Relaxed crystal structures

Mg3Cd5 (I4/mmm), relaxed in r2SCAN:
{"group": "I4/mmm", "cell": {"a": 6.316, "c": 8.514}, "sites": [["Mg", "2a", 0, 0, 0], ["Mg", "4c", 0, 0.5, 0], ["Cd", "2b", 0, 0, 0.5], ["Cd", "8f", 0.25, 0.25, 0.25]]}

MgCd2Pb (P4/mmm), relaxed in r2SCAN:
{"group": "P4/mmm", "cell": {"a": 4.492, "c": 4.722}, "sites": [["Mg", "1a", 0, 0, 0], ["Pb", "1c", 0.5, 0.5, 0], ["Cd", "2e", 0, 0.5, 0.5]]}

Ba2Mg4Cd13 (R3m), relaxed in r2SCAN:
{"group": "R3m", "cell": {"a": 10.262, "c": 15.118}, "sites": [["Ba", "3a", 0, 0, 0.338], ["Ba", "3a", 0, 0, 0.6571], ["Mg", "3a", 0, 0, 0.0911], ["Cd", "3a", 0, 0, 0.8905], ["Mg", "9b", 0.4983, 0.5017, 0.4989], ["Cd", "18c", 0.2896, 0.0004, -0.0011], ["Cd", "9b", 0.4976, 0.5024, 0.15], ["Cd", "9b", 0.4984, 0.5016, 0.8479]]}

K2Mg4Cd13 (R3m), relaxed in r2SCAN:
{"group": "R3m", "cell": {"a": 10.237, "c": 15.086}, "sites": [["K", "3a", 0, 0, 0.337], ["K", "3a", 0, 0, 0.6492], ["Mg", "3a", 0, 0, 0.0854], ["Cd", "3a", 0, 0, 0.8855], ["Mg", "9b", 0.4982, 0.5018, 0.4945], ["Cd", "18c", 0.2932, -0.0001, -0.0052], ["Cd", "9b", 0.4975, 0.5025, 0.1444], ["Cd", "9b", 0.4986, 0.5014, 0.8454]]}

MgCd2Tl (Fm-3m), relaxed in r2SCAN:
{"group": "Fm-3m", "cell": {"a": 7.29}, "sites": [["Mg", "4a", 0, 0, 0], ["Tl", "4b", 0.5, 0.5, 0.5], ["Cd", "8c", 0.25, 0.25, 0.25]]}

MgCd2Tl (I4/mmm), relaxed in r2SCAN:
{"group": "I4/mmm", "cell": {"a": 4.425, "c": 9.442}, "sites": [["Mg", "2a", 0, 0, 0], ["Tl", "2b", 0, 0, 0.5], ["Cd", "4d", 0, 0.5, 0.25]]}

BaMg2Cd6 (R-3m), relaxed in r2SCAN:
{"group": "R-3m", "cell": {"a": 10.387, "c": 14.602}, "sites": [["Ba", "6c", 0, 0, 0.3348], ["Mg", "3a", 0, 0, 0], ["Mg", "9d", 0.5, 0, 0.5], ["Cd", "18f", 0.2959, 0, 0], ["Cd", "18h", 0.4973, 0.5027, 0.1526]]}

Cs2Mg4Cd13 (R3m), relaxed in r2SCAN:
{"group": "R3m", "cell": {"a": 10.673, "c": 14.823}, "sites": [["Cs", "3a", 0, 0, 0.339], ["Cs", "3a", 0, 0, 0.6028], ["Mg", "3a", 0, 0, 0.0638], ["Cd", "3a", 0, 0, 0.8636], ["Mg", "9b", 0.4991, 0.5009, 0.4718], ["Cd", "18c", 0.2839, -0.0002, -0.028], ["Cd", "9b", 0.5167, 0.4833, 0.1104], ["Cd", "9b", 0.4807, 0.5193, 0.8328]]}

Mg2Cd3Pb4 (I4/mmm), relaxed in r2SCAN:
{"group": "I4/mmm", "cell": {"a": 3.553, "c": 36.79}, "sites": [["Cd", "2a", 0, 0, 0], ["Cd", "4e", 0, 0, 0.4539], ["Mg", "4e", 0, 0, 0.0922], ["Pb", "4e", 0, 0, 0.3539], ["Pb", "4e", 0, 0, 0.2176]]}

Mg2Cd3Pb4 (I4/mmm), relaxed in r2SCAN:
{"group": "I4/mmm", "cell": {"a": 3.513, "c": 37.544}, "sites": [["Cd", "2a", 0, 0, 0], ["Mg", "4e", 0, 0, 0.4548], ["Cd", "4e", 0, 0, 0.0915], ["Pb", "4e", 0, 0, 0.3519], ["Pb", "4e", 0, 0, 0.2176]]}

Mg3Cd4Pb5 (P4/mmm), relaxed in r2SCAN:
{"group": "P4/mmm", "cell": {"a": 3.442, "c": 25.622}, "sites": [["Mg", "1a", 0, 0, 0], ["Cd", "2h", 0.5, 0.5, 0.0702], ["Cd", "2g", 0, 0, 0.1403], ["Mg", "2h", 0.5, 0.5, 0.2114], ["Pb", "2g", 0, 0, 0.2948], ["Pb", "2h", 0.5, 0.5, 0.4001], ["Pb", "1b", 0, 0, 0.5]]}

Mg2Cd3Pb4 (P4/nmm), relaxed in r2SCAN:
{"group": "P4/nmm", "origin": 2, "cell": {"a": 3.436, "c": 39.073}, "sites": [["Cd", "2c", 0.25, 0.25, 0.0232], ["Mg", "2c", 0.25, 0.25, 0.9303], ["Cd", "2c", 0.25, 0.25, 0.1151], ["Mg", "2c", 0.25, 0.25, 0.8391], ["Cd", "2c", 0.25, 0.25, 0.2078], ["Pb", "2c", 0.25, 0.25, 0.7346], ["Pb", "2c", 0.25, 0.25, 0.3342], ["Pb", "2c", 0.25, 0.25, 0.6005], ["Pb", "2c", 0.25, 0.25, 0.4672]]}

Mg2Cd3Pb4 (Cmme), relaxed in r2SCAN:
{"group": "Cmme", "cell": {"a": 4.989, "b": 35.612, "c": 5.233}, "sites": [["Mg", "8m", 0, 0.1598, 0.2053], ["Cd", "4g", 0, 0.25, 0.1749], ["Cd", "8m", 0, 0.2053, 0.6814], ["Pb", "8m", 0, 0.0321, 0.2454], ["Pb", "8m", 0, 0.1059, 0.7336]]}

MgCd2In2 (I4/mmm), relaxed in r2SCAN:
{"group": "I4/mmm", "cell": {"a": 3.213, "c": 22.167}, "sites": [["Mg", "2a", 0, 0, 0], ["In", "4e", 0, 0, 0.4017], ["Cd", "4e", 0, 0, 0.2022]]}
